Relaxed surfaces of Ba3TiNb4O15 (Pc)

Miller indices refer to the conventional cell with roughly a = 4.0 Å, b = 12.6 Å, c = 12.6 Å, beta = 90.1°. A slab's termination, or an adsorbate's site, needn't be the most stable one. Unless it was free, the lattice is the bulk crystal's, which may come from another functional.

A (100) slab (18 Ba, 24 Nb, 90 O and 6 Ti atoms), relaxed in r2SCAN with the first 46 atoms held:
138
Lattice="12.5594 0 0 0 12.5617 0 0 0 26.0935" pbc="T T F"
O 7.483 2.132 11.948
O 5.076 8.413 11.948
O 9.536 0.072 11.98
O 4.054 0.228 11.988
O 1.357 1.151 12.002
O 11.398 1.971 11.987
O 4.877 2.879 12.003
O 2.277 3.767 11.997
O 9.396 4.005 11.995
O 12.166 4.796 12.021
O 5.851 5.596 12
O 3.023 6.353 11.98
O 8.505 6.509 11.988
O 11.203 7.432 12.002
O 1.161 8.252 11.987
O 7.682 9.16 12.003
O 10.283 10.048 11.997
O 3.164 10.286 11.995
O 0.393 11.077 12.021
O 6.708 11.877 12
Nb 5.802 1.177 12.15
Nb 6.758 7.458 12.15
Nb 9.442 2.117 12.191
Nb 0.455 3.084 12.155
Nb 4.093 4.808 12.165
Ti 10.381 5.706 12.2
Nb 3.118 8.398 12.191
Nb 12.104 9.365 12.155
Nb 8.467 11.089 12.165
Ti 2.178 11.987 12.2
O 5.754 1.061 14.011
O 9.45 2.052 14.023
O 0.508 2.994 14.026
O 4.107 4.652 14.011
O 10.346 5.731 13.968
O 6.806 7.342 14.011
O 3.109 8.333 14.023
O 12.051 9.275 14.026
O 8.453 10.933 14.011
O 2.213 12.012 13.968
Ba 11.801 0.106 14.136
Ba 3.104 2.033 14.113
Ba 7.539 4.478 14.146
Ba 0.758 6.387 14.136
Ba 9.455 8.314 14.113
Ba 5.021 10.759 14.146
O 7.527 1.96 7.683
O 11.359 2.025 7.732
O 5.032 8.241 7.683
O 1.2 8.306 7.732
O 9.454 0.053 7.832
O 9.429 3.974 7.831
O 3.105 6.334 7.832
O 3.13 10.255 7.831
O 4.93 2.907 7.916
O 2.245 3.748 7.908
O 12.077 4.664 7.949
O 5.768 5.641 7.904
O 7.63 9.188 7.916
O 10.314 10.029 7.908
O 0.482 10.945 7.949
O 6.792 11.921 7.904
O 4.1 0.237 7.984
O 8.459 6.518 7.984
O 1.328 1.099 8.052
Nb 5.779 1.152 8.144
Nb 9.432 2.097 8.121
Nb 6.78 7.433 8.144
O 11.232 7.379 8.052
Nb 3.127 8.378 8.121
Nb 0.474 2.999 8.155
Nb 4.088 4.752 8.18
Ti 10.394 5.655 8.206
Nb 12.085 9.28 8.155
Nb 8.472 11.033 8.18
Ti 2.165 11.936 8.206
Ba 11.771 0.033 9.893
O 9.436 2.056 9.929
Ba 7.551 4.446 9.941
O 10.308 5.655 9.944
Ba 0.789 6.314 9.893
O 3.124 8.337 9.929
Ba 5.009 10.727 9.941
O 2.252 11.936 9.944
O 5.804 1.106 9.966
Ba 3.1 1.99 10.03
O 0.482 2.967 9.982
O 4.073 4.646 9.987
O 6.755 7.387 9.966
Ba 9.459 8.271 10.03
O 12.077 9.248 9.982
O 8.487 10.927 9.987
O 4.046 0.2 15.962
O 11.419 1.982 16.003
O 8.513 6.481 15.962
O 1.14 8.262 16.003
O 9.584 0.072 16.072
O 1.367 1.148 16.056
O 7.466 2.168 16.14
O 4.827 2.863 16.092
O 2.281 3.748 16.114
O 9.403 4.018 16.077
O 5.889 5.58 16.092
O 2.975 6.353 16.072
O 11.192 7.429 16.056
O 5.094 8.449 16.14
O 7.733 9.144 16.092
O 10.278 10.029 16.114
O 3.156 10.299 16.077
O 6.67 11.861 16.092
Nb 5.784 1.193 16.241
Nb 0.456 3.128 16.248
O 12.196 4.859 16.211
Nb 6.775 7.474 16.241
Nb 12.103 9.408 16.248
O 0.363 11.14 16.211
Nb 9.444 2.112 16.273
Nb 4.104 4.827 16.266
Ti 10.35 5.763 16.254
Nb 3.115 8.393 16.273
Nb 8.455 11.108 16.266
Ti 2.209 12.043 16.254
Ba 11.837 0.362 17.99
O 5.545 0.96 18.047
Ba 7.701 4.617 17.992
O 10.164 5.856 18.03
Ba 0.722 6.643 17.99
O 7.014 7.24 18.047
Ba 4.858 10.898 17.992
O 2.395 12.137 18.03
O 9.584 2.042 18.065
O 0.522 2.776 18.063
O 4.108 4.611 18.057
O 2.975 8.322 18.065
O 12.037 9.057 18.063
O 8.451 10.891 18.057
Ba 3.119 2.142 18.201
Ba 9.441 8.423 18.201

A (010) slab (6 Ba, 8 Nb, 30 O and 2 Ti atoms), relaxed in r2SCAN with the first 18 atoms held:
46
Lattice="4.0481 0 0 -0.0637 12.5616 0 0 0 29.2167" pbc="T T F"
O 1.92 2.524 12.331
Ti 2.101 6.867 12.43
O 3.869 6.851 12.395
O 1.912 5.139 13.252
O 1.868 10.601 13.447
Ba -0.04 12.476 13.85
O 3.944 3.306 14.1
Nb 2.074 3.207 14.153
O 1.917 7.776 14.215
O 1.949 1.495 15.002
Nb 2.042 9.488 15.063
O 3.912 9.587 15.116
Ba -0.008 6.195 15.366
O 1.9 4.32 15.77
O 1.88 11.42 15.965
Ti 2.133 0.586 16.787
O 3.901 0.57 16.822
O 1.888 8.804 16.885
O 1.877 6.812 8.009
O 3.912 4.998 8.724
Nb 2 5.23 8.835
Ba 3.979 8.303 9.444
O 1.848 3.163 9.538
O 1.892 10.113 9.465
O 3.901 1.578 10.567
O 1.945 5.843 10.575
Nb 2.063 1.628 10.669
Nb 2.001 10.405 11.263
O 1.768 12.425 11.317
O 1.835 8.436 11.435
O 3.868 10.441 11.421
Ba 4.015 4.305 11.492
Ba 3.984 10.586 17.725
O 1.867 2.155 17.782
O 3.9 4.161 17.796
O 1.8 6.144 17.9
Nb 2.033 4.124 17.953
Nb 2.031 7.909 18.548
O 3.869 7.859 18.649
O 1.913 12.123 18.642
O 1.816 9.444 19.679
Ba 4.011 2.022 19.772
O 1.924 3.833 19.752
Nb 1.968 11.511 20.382
O 3.881 11.279 20.492
O 1.908 0.532 21.208

A (101) slab (18 Ba, 24 Nb, 90 O and 6 Ti atoms), relaxed in r2SCAN with the first 62 atoms held:
138
Lattice="12.5594 0 0 0 13.2174 0 0 0 29.5177" pbc="T T F"
Nb 9.442 2.666 12.16
O 1.357 1.689 12.276
O 6.806 8.198 12.292
Nb 5.802 1.759 12.408
O 4.054 0.806 12.545
O 9.536 0.656 12.585
O 10.346 6.651 12.745
Ba 0.758 7.327 12.704
O 6.708 13.158 12.836
Ti 2.178 0.107 12.993
O 4.107 5.637 13.116
O 0.393 12.403 13.101
Nb 8.467 12.458 13.235
Ba 7.539 5.512 13.297
O 3.164 11.642 13.319
O 10.283 11.416 13.394
O 0.508 4.064 13.637
O 7.682 10.573 13.671
O 5.076 9.845 13.847
Nb 12.104 10.814 13.752
O 9.45 3.165 13.923
O 1.161 9.703 13.933
Ba 3.104 3.175 14.015
Nb 3.118 9.905 14.083
O 5.754 2.219 14.216
O 11.203 8.928 14.2
Nb 6.758 8.998 14.332
O 3.023 7.894 14.509
O 8.505 8.045 14.469
Ba 11.801 1.348 14.627
O 2.213 0.672 14.668
O 5.851 7.179 14.759
Ti 10.381 7.345 14.917
O 12.166 6.424 15.025
O 8.453 12.876 15.04
O 9.396 5.663 15.242
Nb 4.093 6.479 15.158
Ba 5.021 12.751 15.221
O 2.277 5.437 15.317
O 4.877 4.594 15.594
O 12.051 11.302 15.561
Nb 0.455 4.835 15.676
O 7.483 3.866 15.771
O 3.109 10.404 15.847
O 11.398 3.724 15.857
Ba 9.455 10.414 15.938
Nb 9.442 3.926 16.007
O 1.357 2.949 16.123
O 6.806 9.457 16.139
Nb 5.802 3.019 16.255
O 9.536 1.915 16.432
O 4.054 2.066 16.393
O 10.346 7.91 16.592
Ba 0.758 8.586 16.551
O 6.708 1.2 16.683
Ti 2.178 1.366 16.84
O 0.393 0.445 16.948
O 4.107 6.897 16.963
Nb 8.467 0.5 17.082
Ba 7.539 6.772 17.144
O 10.283 12.676 17.241
O 3.164 12.901 17.166
O 5.771 1.386 7.529
O 7.167 11.915 8.557
Nb 5.805 0.092 8.679
O 1.388 0.214 8.765
O 4.075 12.578 8.785
O 9.744 12.868 9.246
O 3.172 10.124 9.34
O 0.53 10.867 9.261
Ti 2.205 11.958 9.276
O 10.339 10.163 9.484
Nb 8.793 11.397 9.492
O 5.072 8.225 9.873
O 7.649 9.305 9.865
Ba 3.098 1.765 10.014
O 1.202 8.331 10.025
Nb 12.139 9.419 9.993
Nb 3.163 8.537 10.251
O 5.766 0.849 10.408
O 11.181 7.649 10.363
O 3.142 6.463 10.46
Nb 6.853 7.794 10.498
O 8.513 6.748 10.65
Ba 11.957 13.132 10.578
O 5.852 5.836 10.901
O 2.36 12.472 10.977
Ti 10.323 6.132 11.086
O 2.183 4.023 11.245
O 12.072 5.081 11.169
O 9.485 4.315 11.318
Nb 4.194 5.214 11.349
O 8.402 11.583 11.283
Ba 5.005 11.389 11.4
O 4.818 3.292 11.637
O 11.398 2.403 11.657
O 12.082 9.974 11.735
O 7.542 2.477 11.926
Nb 0.426 3.617 11.859
O 3.173 9.075 11.991
Ba 9.445 9.158 12.065
O 0.545 5.25 17.462
O 7.75 11.76 17.572
Nb 12.054 12.063 17.674
O 9.59 4.384 17.844
O 5.074 11.16 17.812
Ba 3.136 4.389 17.858
O 1.18 10.936 17.908
O 5.635 3.381 18.034
O 11.162 10.256 17.976
Nb 3.085 11.266 18.103
Nb 6.721 10.266 18.205
Ba 11.983 2.732 18.399
O 8.521 9.107 18.422
O 2.275 1.994 18.496
O 5.795 8.438 18.476
O 8.381 0.863 18.85
O 12.287 8.019 18.801
Ba 4.943 0.873 18.872
Nb 4.001 7.736 18.929
Ti 10.341 8.778 18.949
O 3.021 9.3 18.907
O 2.333 6.548 19.078
O 7.747 5.804 19.476
O 11.955 12.47 19.46
Nb 9.533 5.264 19.7
Nb 0.429 6.502 19.659
O 3.158 11.993 19.725
O 11.807 5.025 19.781
O 9.969 7.131 19.887
Ba 9.342 11.916 19.899
O 6.917 10.577 19.994
Ba 0.572 10.009 20.41
O 4.625 7.283 20.529
O 10.5 9.687 20.455
Ba 7.243 7.944 20.716
O 9.439 4.255 21.11
O 0.637 7.281 21.229

A (11-1) slab (18 Ba, 24 Nb, 90 O and 6 Ti atoms), relaxed in r2SCAN with the first 53 atoms held:
138
Lattice="13.1956 0 0 1.2223 13.1215 0 0 0 26.6427" pbc="T T F"
O 4.216 8.809 11.348
O 10.261 2.242 11.366
Ba 12.467 0.142 11.588
O 2.81 3.972 11.609
Ba 8.4 4.697 11.629
O 12.54 7.796 11.623
O 8.256 12.444 11.605
Nb 6.122 1.141 12.022
Nb 9.88 11.488 12.041
O 5.285 2.891 12.117
O 7.739 7.537 12.132
O 11.662 10.379 12.116
O 3.374 12.42 12.115
O 7.783 1.961 12.613
Nb 4.485 4.759 12.601
O 3.522 6.383 12.572
O 1.745 8.36 12.588
Nb 13.349 9.521 12.593
O 10.953 12.923 12.64
O 0.506 2.822 12.708
O 11.124 5.695 12.66
Ba 5.994 10.924 12.733
O 6.208 5.403 13.198
O 14.195 11.12 13.224
Ba 2.952 1.649 13.267
Ba 10.228 8.203 13.288
Nb 9.573 1.705 13.405
Nb 3.544 8.269 13.392
O 5.506 0.513 13.667
O 9.301 10.824 13.67
O 11.498 1.449 13.75
O 9.586 3.569 13.767
O 5.483 8.179 13.75
O 3.645 10.125 13.781
Ba 0.704 6.012 13.878
Nb 7.022 7.06 14.147
O 3.932 4.092 14.238
O 8.737 6.043 14.235
Ti 2.641 11.781 14.178
O 0.695 0.438 14.264
O 12.724 8.916 14.253
Nb 12.983 2.323 14.705
Ti 10.458 5.05 14.743
O 12.214 4.072 14.837
O 7.945 8.646 14.785
O 4.491 12.442 14.772
O 2.974 7.695 15.036
O 9.019 1.129 15.054
O 1.568 2.858 15.297
Ba 7.158 3.583 15.317
O 11.298 6.682 15.311
O 7.015 11.331 15.294
Ba 12.447 12.15 15.277
O 6.232 2.258 7.14
O 11.397 11.351 7.36
O 14.05 10.649 7.793
O 8.026 0.213 7.876
O 5.715 4.754 7.874
Ba 0.95 1.459 8.051
Ba 9.984 6.171 8.074
Nb 7.515 2.022 8.299
Nb 11.005 12.706 8.391
O 10.997 1.061 8.496
O 9.094 3.109 8.5
O 5.012 7.594 8.596
O 9.052 8.496 8.607
O 3.32 0.508 8.674
O 2.917 9.025 8.849
Ba 6.753 12.226 8.957
O 1.688 3.752 9.122
Nb 5.891 6.008 9.1
O 12.198 6.813 9.169
Nb 1.914 10.644 9.175
Ba 4.186 2.908 9.338
Ba 11.615 9.378 9.35
O 7.694 6.32 9.482
O 4.349 11.077 9.58
O 2.089 12.53 9.552
Nb 10.801 2.772 9.734
Nb 4.746 9.215 9.701
O 6.662 1.762 9.912
O 12.639 2.524 9.946
O 6.646 9.447 9.946
O 10.752 4.602 9.955
O 10.798 11.973 10.046
Ba 1.702 7.028 10.118
Nb 8.41 8.272 10.342
Ti 3.86 13.042 10.419
O 13.979 10.046 10.54
O 5.146 5.199 10.584
O 1.89 1.571 10.684
O 9.963 7.149 10.674
Nb 1.098 3.507 10.931
Ti 11.733 6.25 10.976
O 9.24 9.824 11.049
O 4.55 0.277 11.063
O 13.42 5.185 11.166
Nb 8.631 10.38 15.72
Nb 5.994 13.082 15.833
O 6.654 6.321 15.946
O 10.387 9.181 15.898
O 1.965 11.424 15.856
O 3.95 1.743 15.957
O 2.312 5.291 16.219
O 13.77 7.307 16.25
O 6.513 0.772 16.311
O 9.767 11.806 16.256
Nb 3.237 3.594 16.424
O 9.745 4.628 16.443
Nb 12.088 8.354 16.369
O 12.38 1.753 16.513
O 12.929 9.992 16.987
O 4.97 4.247 17.09
Nb 2.38 7.126 17.082
Nb 8.15 0.337 17.226
O 7.995 9.74 17.295
O 4.302 6.866 17.444
Ba 5.378 9.664 17.382
Ti 1.538 10.408 17.366
O 5.353 12.357 17.365
O 8.457 2.361 17.475
Ba 9.026 7.412 17.48
O 2.732 9.025 17.495
Ba 1.737 0.538 17.634
O 10.249 0.248 17.729
Ba 13.04 5.063 17.699
Nb 5.921 5.97 17.658
O 2.349 3.116 17.898
O 11.576 7.483 17.881
Ti 9.115 3.88 17.977
Nb 11.393 1.628 18.154
O 7.656 4.936 18.257
O 1.669 6.53 18.602
O 6.573 7.385 18.582
O 1.888 11.529 18.578
O 10.767 3.38 18.766
O 8.791 12.952 18.753
O 12.691 1.145 19.208
